Relaxed crystal structures

Ce2FeSb4 (P-4m2), relaxed in r2SCAN:
{"group": "P-4m2", "cell": {"a": 4.43, "c": 9.796}, "sites": [["Ce", "2g", 0, 0.5, 0.2405], ["Fe", "1a", 0, 0, 0], ["Sb", "1c", 0.5, 0.5, 0.5], ["Sb", "1d", 0, 0, 0.5], ["Sb", "2g", 0, 0.5, 0.8669]]}

LiLa2Sb4 (P-4m2), relaxed in r2SCAN:
{"group": "P-4m2", "cell": {"a": 4.461, "c": 10.052}, "sites": [["La", "2g", 0, 0.5, 0.239], ["Li", "1a", 0, 0, 0], ["Sb", "1c", 0.5, 0.5, 0.5], ["Sb", "1d", 0, 0, 0.5], ["Sb", "2g", 0, 0.5, 0.8605]]}

BaLa2Sb4 (R-3m), relaxed in r2SCAN:
{"group": "R-3m", "cell": {"a": 4.884, "c": 37.207}, "sites": [["Ba", "3a", 0, 0, 0], ["La", "6c", 0, 0, 0.4362], ["Sb", "6c", 0, 0, 0.2741], ["Sb", "6c", 0, 0, 0.1585]]}

BaSr2Sb4 (Cmmm), relaxed in r2SCAN:
{"group": "Cmmm", "cell": {"a": 4.887, "b": 22.184, "c": 4.716}, "sites": [["Ba", "2a", 0, 0, 0], ["Sr", "4i", 0, 0.3287, 0], ["Sb", "4j", 0, 0.4366, 0.5], ["Sb", "4j", 0, 0.2107, 0.5]]}

Ac2MgSb4 (P-4m2), relaxed in r2SCAN:
{"group": "P-4m2", "cell": {"a": 4.432, "c": 11.845}, "sites": [["Ac", "2g", 0, 0.5, 0.2653], ["Mg", "1a", 0, 0, 0], ["Sb", "1c", 0.5, 0.5, 0.5], ["Sb", "1d", 0, 0, 0.5], ["Sb", "2g", 0, 0.5, 0.8456]]}

La2YbSb4 (P-4m2), relaxed in r2SCAN:
{"group": "P-4m2", "cell": {"a": 4.352, "c": 12.254}, "sites": [["La", "2g", 0, 0.5, 0.2855], ["Yb", "1a", 0, 0, 0], ["Sb", "1c", 0.5, 0.5, 0.5], ["Sb", "1d", 0, 0, 0.5], ["Sb", "2g", 0, 0.5, 0.8214]]}

Ba2LaSb4 (R-3m), relaxed in r2SCAN:
{"group": "R-3m", "cell": {"a": 4.97, "c": 37.93}, "sites": [["La", "3a", 0, 0, 0], ["Ba", "6c", 0, 0, 0.4307], ["Sb", "6c", 0, 0, 0.2889], ["Sb", "6c", 0, 0, 0.1594]]}

Ba2ThSb4 (R-3m), relaxed in r2SCAN:
{"group": "R-3m", "cell": {"a": 4.922, "c": 37.696}, "sites": [["Th", "3a", 0, 0, 0], ["Ba", "6c", 0, 0, 0.4341], ["Sb", "6c", 0, 0, 0.2906], ["Sb", "6c", 0, 0, 0.1602]]}

Ba2ThSb4 (C2/m), relaxed in r2SCAN:
{"group": "C2/m", "cell": {"a": 8.429, "b": 4.773, "c": 13.933, "beta": 101.86}, "sites": [["Th", "2a", 0, 0, 0], ["Ba", "4i", 0.758, 0, 0.2783], ["Sb", "4i", 0.3739, 0, 0.1236], ["Sb", "4i", 0.1523, 0, 0.4657]]}

La2MgSb4 (P4/nmm), relaxed in r2SCAN:
{"group": "P4/nmm", "origin": 2, "cell": {"a": 4.463, "c": 20.833}, "sites": [["Mg", "2a", 0.75, 0.25, 0], ["La", "2c", 0.25, 0.25, 0.8457], ["La", "2c", 0.25, 0.25, 0.399], ["Sb", "2c", 0.25, 0.25, 0.0878], ["Sb", "2c", 0.25, 0.25, 0.5579], ["Sb", "4f", 0.75, 0.25, 0.2713]]}

La2MgSb4 (I-4m2), relaxed in r2SCAN:
{"group": "I-4m2", "cell": {"a": 4.343, "c": 23.051}, "sites": [["Mg", "2c", 0, 0.5, 0.25], ["La", "4e", 0, 0, 0.1152], ["Sb", "4e", 0, 0, 0.3312], ["Sb", "4f", 0, 0.5, 0.0003]]}

La2MgSb4 (Pccm), relaxed in r2SCAN:
{"group": "Pccm", "cell": {"a": 6.187, "b": 11.309, "c": 6.203}, "sites": [["Mg", "2e", 0, 0, 0.25], ["La", "4q", 0.748, 0.2648, 0], ["Sb", "4q", 0.2477, 0.1622, 0], ["Sb", "2g", 0, 0.5, 0.25], ["Sb", "2h", 0.5, 0.5, 0.25]]}
